Relaxed structures from a DFT study of a free-standing (101) film of 8 cation layers cut from non-polar orthorhombic (Pbcn) Hf0.5Zr0.5O2; indexed on a 4.9 × 5.7 × 5.2 Å cell, Hf and Zr in alternate planes, bare

They can include metastable forms, forms that only their symmetry keeps from distorting, and reference structures, such as a clean host or a free molecule. Many lattices were held, and may come from another functional. Learned potentials proposed many of the starting structures, and made any amorphous part.

A film (8 Hf, 32 O and 8 Zr atoms), relaxed in r2SCAN+rVV10:
48
Lattice="5.6945 0 0 0 7.185 0 0 0 27" pbc="T T F"
O 0.577 0.291 7
O 5.539 4.008 7.4
O 3.106 6.366 7.375
Hf 0.776 2.131 7.748
O 2.344 3.636 7.657
Zr 1.211 5.673 7.709
O 4.66 1.903 8.641
Zr 3.955 3.957 8.804
Hf 3.713 0.109 9.025
O 1.962 1.325 9.113
O 5.182 5.798 9.294
O 2.276 5.664 9.534
O 0.51 3.461 10.419
O 3.315 3.348 10.708
Hf 0.898 5.371 11.004
O 3.411 0.513 11.079
Zr 1.651 1.919 11.092
O 0.565 0.225 11.343
O 4.981 5.371 12.332
O 2.164 5.141 12.55
Zr 4.593 0.238 12.662
Hf 3.831 3.733 12.651
O 5.198 2.228 12.971
O 2.284 2.32 13.032
O 0.502 0.064 14.257
O 3.381 7.145 14.3
Zr 1.829 5.703 14.528
Hf 0.97 2.046 14.646
O 3.524 4.3 14.621
O 0.651 4.098 14.945
O 4.964 2.083 15.862
Zr 4.695 4.211 16.236
Hf 3.79 0.482 16.252
O 2.087 1.675 16.266
O 2.381 5.968 16.505
O 5.019 6.142 17.069
O 3.397 3.72 17.74
O 0.547 3.687 17.854
O 3.636 0.936 18.22
Hf 1.876 5.32 18.419
Zr 1.825 2.05 18.504
O 1.25 0.061 18.602
Zr 5.024 7.051 19.211
Hf 4.61 3.671 19.422
O 3.492 5.613 19.572
O 5.616 1.898 19.729
O 0.279 5.231 19.826
O 2.805 2.894 20

A film (8 Hf, 32 O and 8 Zr atoms), relaxed in r2SCAN+rVV10:
48
Lattice="5.6945 0 0 0 7.185 0 0 0 26.8" pbc="T T F"
O 2.4 7.072 7.006
O 5.502 6.924 7.096
O 0.339 3.45 7.233
Hf 0.877 1.445 7.43
O 3.014 4.233 7.475
Zr 1.246 5.347 7.563
Hf 3.776 7.092 8.597
O 4.988 1.578 8.683
O 2.266 1.611 8.811
Zr 4.315 3.559 8.79
O 5.125 5.468 9.124
O 2.133 5.866 9.291
O 0.538 3.429 10.343
O 3.354 3.372 10.573
O 3.496 0.446 10.743
Zr 1.755 1.864 10.825
Hf 0.929 5.358 10.854
O 0.601 0.223 11.131
O 5.019 5.37 12.164
Zr 4.578 0.24 12.406
O 2.209 5.149 12.372
Hf 3.86 3.736 12.522
O 5.165 2.201 12.824
O 2.302 2.274 12.786
O 0.508 0.054 14.048
O 3.397 7.128 14.084
Zr 1.827 5.709 14.348
Hf 0.989 2.024 14.422
O 3.508 4.27 14.465
O 0.654 4.082 14.713
O 5.007 2.066 15.683
Hf 3.819 0.47 16.031
O 2.118 1.673 16.044
Zr 4.734 4.185 16.046
O 2.38 5.979 16.31
O 5.033 6.125 16.857
O 3.415 3.718 17.541
O 0.571 3.687 17.652
O 3.65 0.921 18.004
Hf 1.891 5.324 18.22
Zr 1.848 2.045 18.286
O 1.258 0.063 18.397
Zr 5.036 7.054 19.011
Hf 4.622 3.67 19.225
O 3.504 5.612 19.377
O 5.626 1.898 19.522
O 0.293 5.232 19.624
O 2.82 2.88 19.794

A film (8 Hf, 32 O and 8 Zr atoms), relaxed in r2SCAN+rVV10:
48
Lattice="5.6945 0 0 0 7.185 0 0 0 27.1" pbc="T T F"
O 0.624 0.271 7.003
O 5.578 3.989 7.414
O 3.147 6.349 7.398
Hf 0.817 2.109 7.749
O 2.383 3.621 7.661
Zr 1.251 5.654 7.724
O 4.706 1.885 8.657
Zr 3.993 3.942 8.811
Hf 3.751 0.094 9.05
O 1.998 1.322 9.128
O 5.216 5.78 9.304
O 2.307 5.649 9.55
O 0.532 3.466 10.469
O 3.352 3.333 10.712
Hf 0.93 5.379 11.026
O 3.434 0.484 11.095
Zr 1.671 1.911 11.107
O 0.569 0.227 11.332
O 5.02 5.376 12.367
Hf 3.898 3.718 12.639
O 2.204 5.121 12.565
Zr 4.612 0.254 12.69
O 5.269 2.217 12.988
O 2.384 2.261 13.024
O 0.587 0.036 14.199
O 3.415 7.117 14.353
Zr 1.835 5.648 14.542
O 3.534 4.239 14.62
Hf 1.127 1.963 14.668
O 0.725 3.987 14.929
O 5.117 1.949 15.912
Zr 4.744 4.049 16.181
Hf 3.925 0.353 16.287
O 2.23 1.714 16.313
O 2.402 5.972 16.529
O 5.221 5.984 16.698
O 3.6 3.479 17.767
O 0.552 3.922 17.969
O 3.502 0.605 18.287
Hf 1.358 5.799 18.269
O 0.78 0.592 18.463
Zr 1.931 2.309 18.512
Hf 4.471 4.025 19.476
O 2.708 5.129 19.535
Zr 4.844 0.739 19.698
O 5.395 5.875 19.817
O 0.194 2.472 20
O 3.313 2.347 20.097
